Relaxed point defects in Ag2CNSClO4 (C2/c)

Each is one defect in a periodic cell, named by the atoms that it adds and removes. Nearby atoms may have rearranged, and its site needn't be the most stable one. Unless it was free, the lattice is the bulk crystal's, which may come from another functional.

One interstitial Li atom (Ag24C12Cl12LiN12O48S12, charge +1), relaxed in r2SCAN:
121
Lattice="-7.6047 7.1507 0.0504 -7.6047 -7.1507 0.0504 -6.2969 0 17.0568" pbc="T T T"
Ag -3.802 -1.196 0.033
N -1.596 -1.192 0.131
Ag -3.738 3.279 0.055
N -9.154 -3.638 0.2
N -9.215 1.251 0.212
C -8.496 5.934 1.127
C -8.454 -3.658 1.15
C -8.525 1.195 1.167
O -4.205 -3.426 1.416
O -11.743 -0.885 1.549
O -4.351 1.357 1.462
Ag -6.373 -1.316 2.256
Ag -6.468 3.425 2.347
Ag -14.009 1.084 2.411
S -7.491 5.887 2.432
S -7.459 -3.681 2.457
S -7.533 1.117 2.478
O -11.639 -2.948 2.711
Cl -3.779 0.904 2.721
Cl -11.369 -1.519 2.81
O -3.886 -0.553 2.757
O -11.562 1.823 2.836
Cl -11.376 3.273 2.778
O -9.994 -5.871 2.855
O -9.968 -1.309 3.039
O -9.978 3.574 2.974
O -4.525 1.474 3.816
O -12.173 3.907 3.797
O -12.161 -0.943 3.863
Ag -9.16 5.723 4.315
Ag -9.117 -3.81 4.354
Ag -9.176 0.993 4.367
O -6.191 -0.891 4.767
O -6.167 3.886 4.826
O -13.758 1.511 4.908
O -8.38 -1.181 5.633
O -15.994 1.158 5.623
O -8.381 3.573 5.614
O -6.817 -2.945 5.783
Cl -6.981 -1.49 5.823
O -14.416 -0.582 5.815
O -6.818 1.814 5.785
Cl -6.987 3.265 5.845
Cl -14.603 0.864 5.893
S -10.857 -3.674 6.166
S -10.89 1.1 6.192
S -10.874 5.852 6.151
Ag -4.368 1.036 6.364
Ag -11.986 3.437 6.397
Ag -11.972 -1.35 6.45
O -6.519 -1.011 7.104
O -14.174 -3.423 7.197
O -14.23 1.315 7.211
C -9.85 5.889 7.435
C -9.839 -3.634 7.455
C -9.858 1.144 7.471
N -9.127 -3.607 8.396
N -16.738 -1.232 8.421
N -9.135 1.174 8.403
Ag -14.562 -1.198 8.617
Ag -6.95 1.182 8.554
Ag -14.548 3.571 8.603
N -4.763 1.204 8.7
N -12.382 -1.175 8.768
N -12.367 3.594 8.754
C -11.649 -5.927 9.685
C -11.662 -1.145 9.702
C -11.649 3.627 9.689
O -7.376 -1.375 9.996
O -7.361 3.371 10.044
O -14.983 0.992 10.087
Ag -9.529 -3.437 10.735
Ag -9.538 1.326 10.748
Ag -17.156 -1.063 10.774
S -10.638 -5.891 10.981
S -10.643 -1.104 10.989
S -10.631 3.672 10.98
Cl -6.935 -0.895 11.283
O -7.103 0.558 11.327
Cl -14.554 -3.265 11.376
O -14.773 -1.819 11.401
Cl -14.535 1.491 11.363
O -14.7 2.946 11.386
O -5.539 -1.2 11.492
O -13.145 -3.516 11.599
O -13.135 1.191 11.569
O -7.741 -1.501 12.324
O -15.339 -3.885 12.425
O -15.331 0.904 12.421
Ag -12.393 -5.714 12.769
Ag -12.355 -0.981 12.828
Ag -12.376 3.763 12.782
O -9.387 -3.876 13.319
O -9.383 0.879 13.343
O -16.945 -1.55 13.533
O -19.198 -1.125 14.16
O -11.573 1.165 14.199
O -11.552 -3.664 14.262
O -10.082 -1.809 14.258
O -17.576 0.58 14.344
O -10.02 2.942 14.335
Cl -10.17 -3.264 14.363
Cl -17.806 -0.849 14.438
Cl -10.18 1.49 14.38
S -14.019 -5.897 14.684
S -14.014 -1.105 14.72
S -13.986 3.684 14.704
Ag -7.664 -1.032 14.807
Ag -15.136 -3.427 14.923
Ag -15.062 1.326 14.932
O -9.717 1.03 15.679
O -17.233 3.509 15.709
O -17.51 -1.275 15.811
C -12.982 -6.126 15.924
C -13.007 -1.148 16.019
C -12.942 3.806 15.954
N -19.838 0.82 16.872
N -12.192 3.937 16.865
Li -19.065 -1.212 17.033
N -12.3 -1.175 16.963
Ag -17.715 1.507 17.08

One interstitial Li atom (Ag24C12Cl12LiN12O48S12, charge -1), loosely relaxed in r2SCAN:
121
Lattice="-7.6047 7.1507 0.0504 -7.6047 -7.1507 0.0504 -6.2969 0 17.0568" pbc="T T T"
N -2.377 -1.265 0.145
Ag -11.418 1.185 0.099
Ag -3.8 3.513 0.14
Ag -4.425 -1.185 0.174
N -9.247 -3.583 0.298
N -9.274 1.254 0.307
Ag -7.093 6.405 0.715
C -8.488 -3.624 1.205
C -8.506 1.297 1.199
O -4.242 1.388 1.524
O -11.833 3.544 1.529
O -11.572 -1.024 1.665
S -7.409 -3.7 2.424
Ag -6.525 -1.293 2.367
S -7.397 1.333 2.411
Ag -6.965 3.725 2.526
Cl -3.85 0.94 2.838
Cl -10.906 -1.476 2.863
O -9.525 -1.069 2.854
O -4.097 -0.494 2.941
Cl -11.427 3.186 2.859
O -11.011 -2.907 2.972
O -11.561 1.732 3.006
S -14.664 -1.113 3.091
O -2.443 1.187 3.057
O -10.048 3.526 3.093
Li -12.98 0.439 3.513
O -4.635 1.628 3.843
O -12.273 3.842 3.834
O -11.558 -0.864 4.025
Ag -9.102 5.894 4.243
Ag -8.98 -3.998 4.357
Ag -8.936 1.171 4.405
O -6.254 -0.828 4.845
O -13.656 1.479 5.017
O -13.562 -3.192 5.284
O -6.903 -2.909 5.777
O -8.412 -1.087 5.786
O -8.234 3.644 5.831
Cl -7.024 -1.461 5.894
O -6.733 1.831 5.923
O -15.787 1.235 6.012
Cl -6.868 3.284 6.108
S -10.78 5.892 6.065
S -10.687 -3.745 6.224
Cl -14.383 0.962 6.167
S -10.715 1.178 6.205
O -14.169 -0.472 6.258
Ag -4.312 1.028 6.294
Ag -11.863 3.507 6.345
Ag -11.748 -1.396 6.483
O -6.492 -1.063 7.181
O -13.866 1.592 7.354
C -9.83 5.892 7.409
C -9.725 -3.674 7.546
O -14.142 -3.56 7.538
C -9.792 1.193 7.554
N -16.77 -1.265 8.433
N -9.046 -3.601 8.51
N -9.131 1.169 8.533
Ag -6.835 -3.427 8.588
N -4.712 1.136 8.642
Ag -6.921 1.159 8.593
Ag -14.538 -1.295 8.661
N -12.223 3.714 8.676
N -12.283 -1.19 8.751
C -11.604 -5.96 9.631
C -11.555 3.677 9.648
C -11.614 -1.162 9.723
O -7.438 -1.3 9.936
O -15.033 0.94 9.94
O -7.51 3.351 10.037
Ag -9.543 -3.419 10.789
Ag -17.146 -1.078 10.774
Ag -9.569 1.299 10.827
S -10.599 -5.895 10.926
S -10.625 3.659 11
S -10.675 -1.119 11.068
Cl -6.857 -0.882 11.192
Cl -14.551 1.441 11.204
O -14.68 2.902 11.209
Cl -14.555 -3.285 11.312
O -14.708 -1.826 11.321
O -6.97 0.565 11.301
O -13.077 5.888 11.313
O -13.145 -3.59 11.388
O -13.157 1.107 11.382
O -7.602 -1.502 12.275
O -15.34 0.893 12.279
O -15.261 -3.841 12.436
Ag -12.268 -5.631 12.74
Ag -12.399 3.671 12.736
Ag -12.441 -0.988 12.876
O -9.364 -3.862 13.255
O -17.058 -1.511 13.322
O -9.276 0.865 13.289
O -11.579 -3.437 13.994
O -11.531 1.161 13.965
O -11.671 5.995 14.024
O -9.936 -1.771 14.218
O -17.68 0.578 14.248
O -10.003 2.947 14.155
Cl -10.173 -3.2 14.268
Cl -17.883 -0.871 14.324
Cl -10.153 1.498 14.262
S -13.985 -5.632 14.541
S -14.274 -1.057 14.605
Ag -7.349 -1.004 14.582
S -14.055 3.486 14.562
Ag -15.364 1.344 14.968
Ag -15.339 -3.398 15.051
O -9.822 -3.72 15.562
O -17.495 -1.326 15.636
O -9.799 1.076 15.584
C -12.924 -5.85 15.76
C -12.946 3.509 15.777
C -13.386 -1.069 15.979
N -12.156 3.565 16.644
C -7.615 -1.114 16.719
N -19.813 1.036 16.713
N -12.776 -1.078 16.987

One interstitial Li atom (Ag24C12Cl12LiN12O48S12, atomic moments summing to 0.7 μB), loosely relaxed in r2SCAN:
121
Lattice="-7.6047 7.1507 0.0504 -7.6047 -7.1507 0.0504 -6.2969 0 17.0568" pbc="T T T"
Ag -4.171 -1.071 0.12
N -2.105 -1.186 0.231
N -9.192 -3.542 0.27
N -9.185 1.278 0.29
Ag -6.645 5.624 0.631
C -8.49 -3.537 1.221
C -8.474 1.304 1.227
O -4.263 -3.498 1.453
O -11.835 -1.02 1.543
O -4.315 1.463 1.518
Ag -6.433 -1.248 2.312
S -7.479 -3.577 2.503
S -7.437 1.298 2.507
Cl -11.211 -1.452 2.788
O -9.848 -1.005 2.829
Cl -3.867 1.032 2.82
Cl -11.452 3.234 2.81
Ag -7.043 3.736 2.813
O -11.288 -2.882 2.897
O -4.043 -0.424 2.911
O -11.628 1.78 2.918
S -14.935 -1.06 2.986
O -10.059 3.536 3.032
O -10.072 -5.818 3.052
Li -13.171 0.641 3.336
O -12.257 3.882 3.822
O -11.953 -0.852 3.899
O -4.658 1.665 3.85
Ag -9.395 5.898 4.129
Ag -9.104 -3.822 4.384
Ag -9.08 1.056 4.401
O -6.208 -0.822 4.854
O -13.764 1.512 4.945
O -6.099 3.945 5.13
O -8.413 -1.134 5.672
O -6.852 -2.909 5.778
O -15.927 1.187 5.846
O -8.346 3.609 5.814
Cl -7.018 -1.461 5.867
O -6.8 1.827 5.93
Cl -14.527 0.928 6.044
O -14.29 -0.507 6.067
Cl -6.971 3.275 6.074
S -10.886 5.884 6.139
S -10.797 -3.679 6.236
S -10.825 1.125 6.21
Ag -4.346 1.062 6.356
Ag -11.953 3.462 6.358
Ag -11.858 -1.345 6.498
O -6.577 -1.037 7.176
O -14.068 1.504 7.278
C -9.842 5.906 7.41
C -9.786 -3.625 7.529
O -14.194 -3.502 7.465
C -9.842 1.157 7.525
N -16.734 -1.236 8.398
N -9.078 -3.582 8.472
N -9.147 1.166 8.477
Ag -6.873 -3.465 8.596
Ag -6.944 1.163 8.628
Ag -14.538 -1.236 8.663
N -4.738 1.174 8.696
N -12.273 3.652 8.69
N -12.326 -1.171 8.803
C -11.543 3.651 9.617
C -11.617 -5.939 9.676
C -11.623 -1.149 9.752
O -7.399 -1.317 9.969
O -14.972 0.959 9.98
O -7.361 3.367 10.054
Ag -9.529 -3.436 10.789
Ag -17.071 -1.041 10.77
Ag -9.522 1.289 10.822
S -10.526 3.67 10.906
S -10.595 -5.89 10.96
S -10.633 -1.116 11.061
Cl -6.855 -0.891 11.238
O -6.983 0.558 11.339
Cl -14.509 1.465 11.251
O -14.663 2.922 11.253
Cl -14.487 -3.28 11.368
O -14.662 -1.826 11.386
O -13.112 1.151 11.444
O -13.07 5.898 11.392
O -13.08 -3.568 11.528
O -7.622 -1.513 12.304
O -15.302 0.9 12.316
O -15.249 -3.87 12.442
Ag -12.261 3.715 12.671
Ag -12.254 -5.663 12.819
Ag -12.36 -0.998 12.89
O -9.336 -3.858 13.28
O -16.973 -1.525 13.331
O -9.252 0.84 13.318
O -11.479 1.104 14.099
O -11.586 5.948 14.052
O -11.504 -3.493 14.166
O -9.976 2.925 14.174
O -9.878 -1.796 14.32
Cl -17.799 -0.895 14.335
O -17.62 0.557 14.26
Cl -10.098 1.477 14.307
Cl -10.092 -3.235 14.351
S -13.963 3.449 14.461
S -13.953 -5.791 14.646
Ag -7.337 -1.089 14.65
S -14.147 -1.092 14.657
Ag -15.165 -3.459 15.01
Ag -15.278 1.298 14.957
O -17.396 -1.338 15.649
O -9.667 1.096 15.629
O -17.246 3.39 15.665
C -12.866 3.537 15.665
C -12.889 -5.971 15.88
C -13.21 -1.063 16
N -12.117 3.72 16.562
N -19.745 0.986 16.818
C -14.914 5.902 16.911
N -12.556 -1.036 16.982
Ag -17.626 1.202 17.115
Ag -10.025 3.458 17.055
